Relaxed structures from a DFT study of an O vacancy in amorphous InGaZnO4 of low density (4.75 g/cm³)

They can include metastable forms and reference structures, such as a clean host or a free molecule. Learned potentials proposed many of the starting structures, and made any amorphous part.

A periodic cell (Ga24In24O95Zn24, charge +2), relaxed in HSE06:
167
Lattice="13.9141 0 0 0 13.9141 0 0 0 13.9141" pbc="T T T"
In 11.111 0.273 0.1
O 11.974 2.13 0.184
O 11.022 8.773 0.216
O 6.281 9.056 0.169
O 3.601 5.883 0.284
Zn 2.259 9.877 0.331
In 11.096 10.883 0.292
Zn 4.904 1.417 0.388
In 7.265 7.183 0.544
O 4.155 13.547 0.525
Zn 7.9 13.674 0.457
O 6.911 1.483 0.649
O 6.749 12.174 0.579
In 13.267 8.492 0.829
O 1.417 8.275 0.917
O 0.329 5.606 0.959
O 12.996 10.567 1.146
Zn 9.406 4.833 1.335
O 9.517 11.762 1.266
Zn 2.118 6.484 1.439
O 11.336 4.336 1.494
O 4.877 3.195 1.559
Ga 5.245 12.574 1.595
O 8.956 6.653 1.689
Zn 10.37 7.924 1.921
Zn 5.455 9.095 1.949
Zn 6.706 2.739 2.124
O 2.147 10.949 2.115
O 11.204 0.359 2.175
Zn 12.76 5.531 2.183
O 12.239 7.48 2.343
In 11.67 2.412 2.415
O 6.26 7.331 2.423
O 8.073 4.148 2.557
O 5.028 10.986 2.685
In 0.23 11.301 2.723
Zn 4.065 4.101 3.039
O 9.497 9.279 3.029
Ga 9.39 11.11 2.952
O 2.886 5.726 3.114
O 3.927 8.621 3.083
Zn 7.527 5.994 3.201
O 5.735 13.444 3.187
Ga 3.293 10.299 3.401
O 13.404 2.501 3.514
O 13.569 13.101 3.491
Ga 11.694 13.232 3.602
O 10.985 11.574 3.827
O 7.103 2.038 3.919
O 10.224 2.619 3.971
In 4.73 6.949 3.993
O 7.971 11.534 4.046
Ga 6.18 11.843 3.986
Ga 8.504 3.24 4.121
O 5.658 5.083 4.14
O 12.604 5.36 4.099
O 13.644 9.97 4.231
Zn 12.692 7.313 4.313
O 3.95 2.844 4.57
In 5.398 1.286 4.714
Ga 1.877 5.903 4.7
O 8.54 6.666 4.684
O 0.784 7.386 4.661
Ga 13.319 3.891 4.842
In 13.76 0.908 4.88
In 9.389 8.449 4.893
O 2.475 10.329 5.05
Zn 12.023 10.566 5.142
O 11.81 0.25 5.176
O 1.166 4.303 5.215
Ga 1.037 9.129 5.205
O 11.421 8.397 5.4
O 5.525 11.078 5.531
O 8.323 4.132 5.688
O 3.449 6.156 5.673
O 4.431 13.731 5.692
O 5.869 7.429 5.847
O 1.551 1.038 5.915
In 10.836 1.949 5.865
Zn 2.27 2.832 5.853
In 4.758 4.357 5.942
Zn 8.358 11.464 6
O 12.685 2.75 6.125
In 7.48 6.044 6.309
O 8.222 9.472 6.27
In 6.093 9.343 6.619
Ga 5.342 12.537 6.737
O 5.798 2.071 6.806
O 9.844 12.279 6.806
Zn 2.875 0.075 6.854
O 9.157 1.517 6.891
O 1.168 9.057 7.04
O 12.396 10.657 6.999
O 7.117 12.752 6.958
In 7.603 2.944 7.179
Zn 4.1 7.176 7.16
Zn 11.8 8.768 7.243
O 3.408 3.506 7.296
O 4.176 9.085 7.332
In 2.734 10.473 7.337
O 6.168 4.832 7.441
O 3.747 12.24 7.739
O 8.626 6.736 7.942
In 8.785 13.674 7.93
Ga 4.491 2.326 8.161
Zn 8.504 8.696 8.234
In 11.062 11.501 8.283
O 10.273 9.331 8.498
O 3.51 0.853 8.563
O 6.775 9.488 8.635
O 8.644 3.683 8.771
Ga 0.553 9.101 8.776
O 12.79 8.411 8.914
O 4.143 6.626 8.961
O 1.417 10.743 9.111
Ga 8.652 5.469 9.258
O 10.121 12.966 9.445
O 7.773 0.702 9.515
O 5.9 12.188 9.635
O 5.293 3.028 9.676
In 5.301 5.161 9.702
In 4.08 13.252 9.782
Ga 5.771 10.353 9.877
Zn 3.533 8.08 9.965
O 1.51 8.156 10.039
Ga 11.419 9.086 9.965
Zn 8.211 2.455 10.103
O 3.95 9.995 10.058
O 7.168 5.696 10.345
O 11.566 10.843 10.348
Ga 6.978 13.375 10.611
O 9.773 5.232 10.713
Ga 2.322 10.704 10.742
O 5.452 0.393 11.158
O 10.91 7.904 11.225
Ga 5.549 2.24 11.341
In 10.134 12.08 11.299
O 2.924 12.4 11.252
Zn 11.313 6.04 11.37
O 6.217 10.057 11.649
O 7.317 2.902 11.724
O 4.486 5.113 11.661
O 8.067 12.46 11.744
Ga 1.014 8.155 11.816
O 3.913 7.995 11.998
In 8.156 5.223 12.121
O 1.532 6.329 12.138
O 1.542 9.88 12.219
Ga 3.355 6.297 12.434
O 12.382 4.965 12.552
O 9.442 10.27 12.572
O 13.368 7.685 12.749
Ga 9.912 8.465 12.657
Ga 4.919 9.315 12.729
O 4.546 2.54 12.799
O 8.574 7.268 12.815
O 11.401 12.5 12.924
Zn 3.652 12.443 12.996
Ga 0.005 5.901 13.129
In 7.502 10.867 13.074
Zn 8.265 2.329 13.347
O 9.241 0.684 13.417
O 9.515 3.956 13.411
Ga 11.393 3.777 13.59
O 3.953 10.604 13.625
In 4.951 4.376 13.685
O 6.83 5.27 13.74

A periodic cell (Ga24In24O95Zn24, charge +2), relaxed in r2SCAN:
167
Lattice="13.9141 0 0 0 13.9141 0 0 0 13.9141" pbc="T T T"
O 11.972 2.242 0.088
O 3.396 5.843 0.132
O 6.201 9.046 0.209
O 6.422 12.402 0.249
Zn 4.756 1.431 0.313
O 10.938 8.856 0.282
O 6.77 1.581 0.492
In 7.185 7.204 0.592
O 3.985 13.6 0.577
In 11.038 10.955 0.754
O 0.241 5.61 0.938
In 13.199 8.465 0.9
O 8.896 11.08 0.978
Zn 9.312 4.879 1.328
O 1.447 8.263 1.281
O 13.029 10.499 1.296
Zn 2.039 6.287 1.415
O 4.785 3.223 1.476
O 11.239 4.395 1.466
Ga 5.186 12.627 1.588
O 2.041 10.862 1.742
O 8.862 6.672 1.779
Zn 10.309 7.914 1.942
O 11.137 0.458 2.05
Zn 6.615 2.735 2.048
Zn 5.354 9.139 2.042
Zn 12.682 5.522 2.179
In 11.581 2.47 2.365
O 12.188 7.458 2.428
O 7.954 4.181 2.511
O 6.134 7.348 2.459
O 5.344 10.976 2.471
Ga 2.209 9.259 2.703
In 0.324 11.372 2.746
Ga 9.039 10.943 2.795
O 10.784 11.647 2.843
Zn 4.03 4.011 3.014
O 2.842 5.606 3.081
O 9.449 9.196 3.12
Zn 7.461 6.025 3.237
O 3.799 8.584 3.16
O 5.614 13.429 3.247
O 13.329 2.428 3.447
Ga 11.55 13.186 3.39
O 13.442 13.04 3.476
O 7 2.056 3.847
O 10.11 2.661 3.916
In 4.645 6.891 3.985
Ga 6.078 11.759 3.951
Ga 8.38 3.272 4.078
O 12.553 5.241 4.078
O 1.081 9.823 4.106
O 7.919 11.577 4.071
O 5.679 5.091 4.213
Zn 12.719 7.143 4.42
O 3.895 2.775 4.522
In 5.334 1.185 4.665
Ga 1.861 5.688 4.694
O 8.33 6.833 4.742
Ga 13.255 3.757 4.809
O 0.793 7.175 4.774
In 13.594 0.83 4.858
O 11.592 0.133 5.001
In 9.581 8.383 4.978
O 1.1 4.136 5.211
O 11.541 8.199 5.484
Ga 1.298 8.736 5.613
O 5.515 11.004 5.557
O 8.239 4.169 5.655
O 3.423 6.004 5.655
O 1.424 0.981 5.835
In 10.687 1.848 5.757
Zn 2.231 2.686 5.824
O 4.371 13.671 5.765
In 4.73 4.22 5.941
O 5.696 7.586 5.923
Zn 8.562 11.632 5.896
O 12.585 2.574 6.054
In 7.355 6.068 6.333
O 8.504 9.596 6.315
In 6.419 9.402 6.514
O 2.894 8.85 6.578
O 5.738 2.085 6.731
O 1.894 12.002 6.683
Ga 5.47 12.564 6.685
Zn 2.678 13.769 6.744
O 7.226 12.875 6.762
O 9.079 1.523 6.92
Zn 12.093 9.25 6.926
O 9.906 12.408 6.928
Zn 3.975 7.246 7.031
O 0.158 8.886 7.076
In 7.551 2.958 7.169
O 3.326 3.39 7.281
O 12.484 11.106 7.344
Zn 0.259 11.606 7.265
O 6.112 4.807 7.448
In 3.045 10.574 7.694
O 8.592 6.818 7.906
In 8.677 13.717 8.026
Ga 4.402 2.171 8.109
O 4.506 11.901 8.063
Zn 8.765 8.748 8.212
O 3.531 0.616 8.465
O 10.645 9.275 8.471
In 10.878 11.534 8.516
O 6.871 9.491 8.557
O 8.61 3.776 8.718
O 4.408 6.79 8.771
Ga 0.689 8.885 8.817
O 1.431 10.615 9.131
Ga 8.598 5.556 9.234
O 7.764 0.862 9.598
O 5.215 2.958 9.599
In 5.257 5.118 9.575
O 9.689 12.793 9.672
O 4.035 9.951 9.762
O 6.293 12.214 9.804
In 4.37 13.209 9.794
O 1.822 7.959 9.886
Ga 5.936 10.405 9.863
Zn 3.759 7.997 10.013
O 13.267 8.469 10.025
Zn 8.175 2.638 10.121
Ga 11.57 9.145 10.139
O 7.082 5.77 10.286
O 11.563 10.927 10.476
O 9.685 5.256 10.699
Ga 2.454 10.62 10.747
Ga 7.192 13.476 10.785
O 5.543 0.409 11.246
O 10.793 7.932 11.238
O 3.131 12.286 11.197
Ga 5.498 2.267 11.306
Zn 11.189 6.099 11.385
Ga 0.682 8.104 11.445
O 4.327 5.131 11.497
In 10.045 11.946 11.538
O 6.213 10.034 11.646
O 7.208 3.064 11.703
O 1.338 6.317 11.968
O 3.948 7.953 11.966
O 1.457 9.739 12.045
In 8.038 5.321 12.092
O 8.101 12.654 12.121
Ga 3.166 6.3 12.281
O 9.188 10.151 12.252
O 12.289 5.035 12.519
O 4.407 2.56 12.711
Ga 9.844 8.52 12.699
Ga 4.937 9.273 12.727
O 8.562 7.251 12.913
O 13.346 7.738 12.869
Zn 3.831 12.452 12.989
Ga 13.833 5.926 13.101
O 11.247 12.434 13.206
O 9.194 0.938 13.32
In 7.466 10.811 13.278
Zn 8.159 2.533 13.359
O 9.425 4.089 13.392
O 3.838 10.552 13.426
Ga 11.294 3.857 13.547
In 4.832 4.402 13.575
O 6.687 5.329 13.709
Zn 7.673 13.8 13.845
In 11.043 0.423 13.894
Zn 2.047 9.965 13.898

A periodic cell (Ga24In24O95Zn24, charge +2), relaxed in HSE06:
167
Lattice="13.9141 0 0 0 13.9141 0 0 0 13.9141" pbc="T T T"
O 11.984 2.241 0.06
O 3.38 5.826 0.117
O 6.19 9.039 0.205
Zn 4.762 1.442 0.305
O 10.932 8.866 0.275
O 6.471 12.393 0.296
O 6.778 1.589 0.487
In 7.174 7.201 0.582
O 4.01 13.592 0.571
In 11.041 10.955 0.744
O 0.235 5.591 0.927
In 13.194 8.465 0.907
O 8.908 11.036 0.98
Zn 9.315 4.884 1.319
O 1.438 8.264 1.29
O 13.022 10.49 1.308
Zn 2.03 6.27 1.41
O 4.79 3.237 1.469
O 11.24 4.371 1.461
Ga 5.202 12.626 1.595
O 2.034 10.852 1.747
O 8.857 6.68 1.757
Zn 10.301 7.932 1.939
O 11.175 0.469 2.029
Zn 6.618 2.743 2.043
Zn 5.356 9.139 2.046
Zn 12.673 5.518 2.174
In 11.591 2.468 2.362
O 12.186 7.451 2.417
O 7.968 4.182 2.513
O 6.135 7.341 2.452
O 5.347 10.979 2.485
Ga 2.209 9.253 2.708
In 0.327 11.36 2.745
Ga 9.055 10.944 2.796
O 10.786 11.673 2.813
Zn 4.011 4.001 3.009
O 2.834 5.602 3.085
Zn 7.476 6.036 3.231
O 3.795 8.567 3.153
O 9.482 9.208 3.15
O 5.618 13.428 3.256
O 13.328 2.432 3.448
Ga 11.575 13.193 3.368
O 13.461 13.035 3.458
O 7 2.055 3.844
O 10.115 2.636 3.912
In 4.651 6.89 3.982
Ga 6.097 11.764 3.952
Ga 8.39 3.26 4.068
O 12.551 5.236 4.077
O 1.087 9.822 4.109
O 7.937 11.585 4.067
O 5.678 5.107 4.228
Zn 12.707 7.135 4.429
O 3.913 2.775 4.525
In 5.343 1.191 4.669
Ga 1.862 5.697 4.697
O 8.335 6.837 4.75
In 13.611 0.831 4.835
Ga 13.257 3.759 4.813
O 0.792 7.178 4.785
O 11.62 0.137 4.979
In 9.577 8.384 4.993
O 1.097 4.148 5.209
O 11.528 8.198 5.495
O 8.241 4.163 5.639
O 3.427 6.011 5.646
Ga 1.29 8.739 5.622
O 5.558 11.014 5.567
In 10.702 1.832 5.746
O 1.428 0.986 5.811
Zn 2.227 2.699 5.823
O 4.403 13.678 5.775
In 4.732 4.227 5.937
O 5.698 7.601 5.923
Zn 8.556 11.637 5.911
O 12.584 2.572 6.045
In 7.35 6.062 6.318
O 8.495 9.588 6.32
In 6.421 9.401 6.522
O 2.881 8.867 6.594
O 5.755 2.095 6.735
O 1.881 12.02 6.729
Ga 5.487 12.565 6.701
Zn 2.687 13.773 6.724
O 7.24 12.873 6.808
O 9.107 1.524 6.92
Zn 12.093 9.245 6.942
O 9.915 12.395 6.947
Zn 3.975 7.25 7.026
In 7.569 2.955 7.144
O 0.151 8.856 7.085
O 3.339 3.391 7.269
O 6.112 4.816 7.429
O 12.497 11.093 7.399
Zn 0.269 11.631 7.401
In 3.038 10.587 7.694
O 8.571 6.806 7.903
In 8.714 13.723 8.032
Ga 4.413 2.18 8.105
O 4.501 11.9 8.062
Zn 8.755 8.736 8.218
O 3.546 0.625 8.461
O 10.632 9.275 8.49
In 10.885 11.531 8.534
O 6.852 9.499 8.559
O 8.593 3.766 8.707
O 4.391 6.787 8.773
Ga 0.678 8.866 8.82
O 1.416 10.604 9.124
Ga 8.576 5.54 9.221
O 7.782 0.839 9.597
O 5.201 2.98 9.596
In 5.245 5.128 9.574
O 9.738 12.816 9.679
O 4.016 9.96 9.774
O 6.25 12.212 9.833
In 4.347 13.215 9.793
O 1.807 7.956 9.892
Ga 5.92 10.405 9.871
Zn 3.744 8 10.015
O 13.258 8.468 10.033
Zn 8.19 2.616 10.112
Ga 11.561 9.14 10.151
O 7.072 5.755 10.281
O 11.544 10.916 10.495
O 9.666 5.256 10.684
Ga 2.436 10.626 10.746
Ga 7.168 13.478 10.782
O 5.53 0.43 11.214
O 3.092 12.302 11.184
Ga 5.496 2.283 11.294
O 10.8 7.927 11.255
Zn 11.182 6.083 11.356
Ga 0.671 8.105 11.45
O 4.314 5.132 11.488
In 10.035 11.952 11.539
O 7.214 3.056 11.686
O 6.209 10.031 11.651
O 1.326 6.316 11.963
O 3.944 7.946 11.97
O 1.443 9.742 12.038
In 8.033 5.333 12.083
O 8.091 12.66 12.111
O 9.178 10.157 12.249
Ga 3.153 6.294 12.272
O 12.284 5.034 12.512
O 4.416 2.573 12.705
Ga 9.833 8.526 12.697
Ga 4.933 9.27 12.723
O 8.548 7.259 12.907
O 13.36 7.736 12.891
Zn 3.77 12.45 12.992
Ga 13.827 5.919 13.097
O 11.233 12.438 13.207
O 9.215 0.934 13.338
Zn 8.169 2.523 13.333
In 7.468 10.815 13.277
O 9.429 4.095 13.383
O 3.82 10.548 13.401
Ga 11.295 3.852 13.537
In 4.824 4.408 13.566
O 6.671 5.345 13.681
In 11.067 0.428 13.88
Zn 2.041 9.946 13.9
Zn 7.692 13.805 13.865

A periodic cell (Ga24In24O95Zn24), relaxed in r2SCAN:
167
Lattice="13.9141 0 0 0 13.9141 0 0 0 13.9141" pbc="T T T"
O 11.825 2.127 0.041
O 6.271 9.019 0.117
O 11.032 8.874 0.233
O 3.633 5.865 0.265
Zn 2.271 9.863 0.317
Zn 4.792 1.426 0.382
O 6.872 1.545 0.495
In 7.311 7.206 0.533
O 6.58 12.276 0.542
O 4.059 13.581 0.612
In 11.105 11.019 0.674
In 13.253 8.486 0.753
O 0.351 5.588 0.925
O 1.419 8.25 0.87
O 8.979 10.869 1.016
O 13.11 10.548 1.127
Zn 9.381 4.833 1.299
O 11.32 4.389 1.41
Zn 2.16 6.509 1.407
O 4.872 3.16 1.544
O 8.991 6.658 1.707
Ga 5.17 12.576 1.664
Zn 5.408 9.036 1.817
O 10.945 0.474 2.041
Zn 10.398 7.945 1.95
Zn 6.699 2.693 2.084
Zn 12.776 5.536 2.13
O 2.144 10.915 2.116
In 11.595 2.436 2.296
O 12.272 7.485 2.344
O 6.292 7.326 2.427
O 8.019 4.164 2.513
O 5.022 10.906 2.689
O 3.842 8.454 2.772
Ga 9.145 10.867 2.84
In 0.215 11.245 2.787
O 10.852 11.641 2.78
Zn 4.094 4.079 3.035
O 2.872 5.66 3.066
Zn 7.597 6.056 3.192
O 9.597 9.152 3.245
Ga 3.293 10.129 3.301
O 13.461 13.117 3.293
Ga 11.573 13.217 3.308
O 5.64 13.386 3.29
O 13.345 2.461 3.377
O 7.037 2.021 3.884
O 10.151 2.662 3.911
In 4.702 6.952 3.947
O 12.54 5.267 4.02
O 7.928 11.489 4.043
Ga 6.117 11.755 4.036
Ga 8.424 3.257 4.093
O 5.628 5.085 4.171
Zn 12.63 7.192 4.354
O 3.93 2.815 4.545
Ga 1.835 5.823 4.626
O 0.729 7.3 4.579
O 13.866 10.218 4.56
In 13.656 0.835 4.743
In 5.341 1.206 4.744
O 8.499 6.699 4.732
Ga 13.258 3.79 4.751
O 11.662 0.099 4.97
O 2.8 9.8 5.012
In 9.523 8.386 5.133
O 1.091 4.255 5.167
Ga 1.158 8.966 5.189
O 3.373 6.133 5.647
O 11.48 8.016 5.639
O 5.485 11.032 5.594
O 1.451 1.102 5.743
In 10.729 1.801 5.73
O 8.225 4.14 5.662
Zn 2.235 2.804 5.783
O 4.319 13.697 5.796
In 4.705 4.325 5.95
O 5.75 7.472 5.857
O 12.607 2.59 5.99
Zn 8.375 11.451 6
Zn 13.871 11.394 6.2
In 7.378 6.069 6.299
O 8.191 9.49 6.331
O 1.609 12.177 6.505
Zn 2.57 13.812 6.748
O 5.759 2.049 6.787
In 5.996 9.339 6.758
O 9.818 12.343 6.838
Ga 5.343 12.546 6.774
O 7.123 12.842 6.795
O 9.104 1.498 6.897
O 1.093 9.103 7.03
Zn 3.966 7.186 7.127
In 7.563 2.942 7.176
Zn 12.023 8.944 7.165
O 12.478 10.829 7.243
O 3.343 3.443 7.28
In 2.742 10.607 7.257
O 6.125 4.814 7.46
O 4.07 9.05 7.606
O 8.574 6.801 7.91
In 8.654 13.671 7.973
Ga 4.395 2.199 8.116
O 4.222 11.909 8.061
Zn 8.556 8.766 8.256
In 10.938 11.521 8.371
O 3.457 0.687 8.472
O 10.34 9.382 8.486
O 8.662 3.743 8.718
O 6.8 9.471 8.712
Ga 0.668 9.093 8.827
O 4.121 6.591 8.923
O 12.875 8.465 8.931
Ga 8.662 5.533 9.219
O 1.55 10.7 9.198
O 7.771 0.818 9.569
O 5.233 2.951 9.631
In 5.288 5.113 9.634
O 9.764 12.777 9.589
O 6.214 12.258 9.74
In 4.235 13.201 9.77
Zn 3.664 8.166 9.854
O 1.632 8.082 10.023
Ga 11.51 9.148 9.959
Ga 5.923 10.454 9.964
Zn 8.167 2.597 10.086
O 7.163 5.676 10.309
O 4.141 10.006 10.404
O 11.65 10.91 10.393
O 9.798 5.29 10.666
Ga 2.424 10.73 10.812
Ga 7.115 13.481 10.766
O 5.483 0.398 11.235
O 10.964 7.959 11.207
Ga 5.508 2.25 11.336
O 3.021 12.438 11.285
Zn 11.33 6.116 11.354
In 10.131 11.961 11.448
O 4.538 5.068 11.629
O 7.293 2.908 11.74
O 6.366 10.171 11.735
Ga 1.107 8.125 11.79
O 3.971 7.955 11.969
In 8.173 5.277 12.093
O 1.583 6.287 12.123
O 1.587 9.859 12.235
O 9.287 10.195 12.224
O 8.108 12.811 12.162
Ga 3.416 6.277 12.398
O 12.396 4.994 12.486
Ga 9.959 8.548 12.639
Ga 4.913 9.396 12.572
O 13.408 7.672 12.676
O 4.478 2.545 12.786
O 8.677 7.264 12.836
Zn 3.733 12.462 13.03
Ga 0.036 5.896 13.094
O 11.052 12.596 13.22
Zn 8.351 2.312 13.296
O 9.49 3.99 13.349
In 7.576 10.773 13.342
Ga 11.384 3.818 13.506
O 3.97 10.603 13.626
In 4.997 4.369 13.673
O 6.865 5.285 13.737
In 10.387 0.561 13.912
Zn 7.61 13.765 13.867

A periodic cell (Ga24In24O95Zn24), relaxed in HSE06:
167
Lattice="13.9141 0 0 0 13.9141 0 0 0 13.9141" pbc="T T T"
O 11.835 2.128 0.021
O 6.277 9.014 0.127
O 11.026 8.891 0.225
O 3.606 5.832 0.255
Zn 2.257 9.845 0.322
Zn 4.79 1.437 0.378
O 6.882 1.541 0.493
In 7.308 7.201 0.524
O 6.587 12.265 0.546
O 4.072 13.579 0.612
In 11.104 11.022 0.67
In 13.249 8.489 0.762
O 0.335 5.556 0.913
O 1.402 8.234 0.888
O 8.981 10.87 1.009
O 13.098 10.539 1.15
Zn 9.386 4.835 1.293
O 11.319 4.368 1.403
Zn 2.135 6.471 1.404
O 4.877 3.174 1.537
O 8.992 6.662 1.687
Ga 5.185 12.587 1.669
Zn 5.442 9.041 1.846
Zn 10.392 7.963 1.941
O 10.973 0.486 2.023
Zn 6.699 2.691 2.082
Zn 12.761 5.536 2.127
O 2.139 10.902 2.121
In 11.603 2.436 2.292
O 12.266 7.481 2.333
O 6.302 7.311 2.418
O 8.03 4.162 2.513
O 5.027 10.921 2.697
O 3.881 8.466 2.81
Ga 9.146 10.88 2.831
In 0.222 11.249 2.786
O 10.844 11.666 2.76
Zn 4.088 4.079 3.038
O 2.862 5.664 3.08
Zn 7.625 6.068 3.184
O 9.598 9.168 3.246
Ga 3.301 10.136 3.303
O 13.472 13.118 3.282
Ga 11.588 13.227 3.29
O 5.647 13.393 3.293
O 13.339 2.47 3.381
O 7.033 2.023 3.886
O 10.152 2.643 3.907
O 12.543 5.268 4.021
In 4.715 6.951 3.958
O 7.937 11.502 4.039
Ga 6.127 11.768 4.038
Ga 8.429 3.249 4.085
O 5.607 5.088 4.181
Zn 12.628 7.189 4.363
O 3.939 2.817 4.554
Ga 1.838 5.838 4.642
O 0.73 7.311 4.604
O 13.874 10.234 4.557
In 13.665 0.844 4.72
O 8.498 6.704 4.74
In 5.344 1.222 4.757
Ga 13.26 3.799 4.76
O 11.683 0.114 4.948
O 2.784 9.835 5.004
In 9.513 8.391 5.121
O 1.088 4.268 5.174
Ga 1.162 8.983 5.194
O 8.223 4.139 5.647
O 11.459 8.026 5.633
O 5.526 11.049 5.604
O 1.448 1.1 5.723
In 10.741 1.798 5.722
O 3.377 6.144 5.655
Zn 2.227 2.808 5.786
O 4.344 13.706 5.801
O 5.765 7.482 5.852
O 12.6 2.601 5.986
In 4.694 4.339 5.952
Zn 8.373 11.461 6.01
Zn 13.869 11.387 6.21
In 7.374 6.067 6.293
O 8.199 9.489 6.325
O 1.601 12.175 6.546
Zn 2.574 13.809 6.737
O 5.775 2.047 6.8
In 6.002 9.345 6.751
Ga 5.358 12.553 6.786
O 7.137 12.84 6.843
O 9.127 1.501 6.897
O 9.827 12.333 6.859
O 1.102 9.11 7.034
Zn 3.971 7.205 7.136
In 7.575 2.941 7.152
Zn 11.997 8.942 7.174
O 3.35 3.438 7.272
In 2.74 10.616 7.281
O 12.474 10.823 7.257
O 6.121 4.819 7.438
O 4.079 9.074 7.566
O 8.556 6.788 7.909
In 8.69 13.676 7.977
Ga 4.402 2.205 8.117
O 4.213 11.933 8.057
Zn 8.55 8.757 8.251
In 10.953 11.521 8.385
O 3.467 0.696 8.478
O 10.332 9.386 8.501
O 8.638 3.731 8.711
O 6.796 9.484 8.704
Ga 0.662 9.081 8.824
O 4.136 6.598 8.927
O 12.868 8.459 8.933
Ga 8.64 5.516 9.208
O 1.547 10.678 9.211
O 7.79 0.787 9.571
O 5.22 2.971 9.63
In 5.281 5.117 9.641
O 9.822 12.802 9.594
O 6.174 12.241 9.778
In 4.217 13.205 9.773
Zn 3.641 8.137 9.898
O 1.608 8.067 10.03
Ga 11.506 9.142 9.961
Ga 5.91 10.435 9.974
Zn 8.189 2.564 10.079
O 7.153 5.666 10.308
O 4.13 9.984 10.4
O 11.644 10.898 10.402
O 9.781 5.289 10.649
Ga 2.423 10.72 10.819
Ga 7.096 13.473 10.764
O 5.477 0.415 11.206
O 10.974 7.955 11.215
Ga 5.512 2.258 11.325
Zn 11.325 6.101 11.316
O 3.019 12.427 11.285
In 10.134 11.96 11.444
O 4.518 5.069 11.624
O 7.299 2.897 11.721
O 6.359 10.144 11.742
Ga 1.084 8.119 11.793
O 3.968 7.941 11.993
In 8.174 5.295 12.084
O 1.564 6.283 12.121
O 1.576 9.845 12.233
O 9.281 10.2 12.217
O 8.099 12.806 12.152
Ga 3.392 6.263 12.4
O 12.388 4.988 12.471
Ga 9.958 8.554 12.632
Ga 4.916 9.377 12.592
O 13.405 7.667 12.701
O 4.493 2.555 12.779
O 8.675 7.27 12.834
Zn 3.711 12.444 13.044
Ga 0.023 5.885 13.09
O 11.053 12.586 13.213
Zn 8.346 2.321 13.287
O 9.491 4.002 13.339
In 7.576 10.773 13.333
Ga 11.382 3.813 13.495
O 3.954 10.584 13.62
In 4.991 4.372 13.664
O 6.849 5.301 13.704
In 10.418 0.561 13.895
Zn 7.622 13.755 13.876
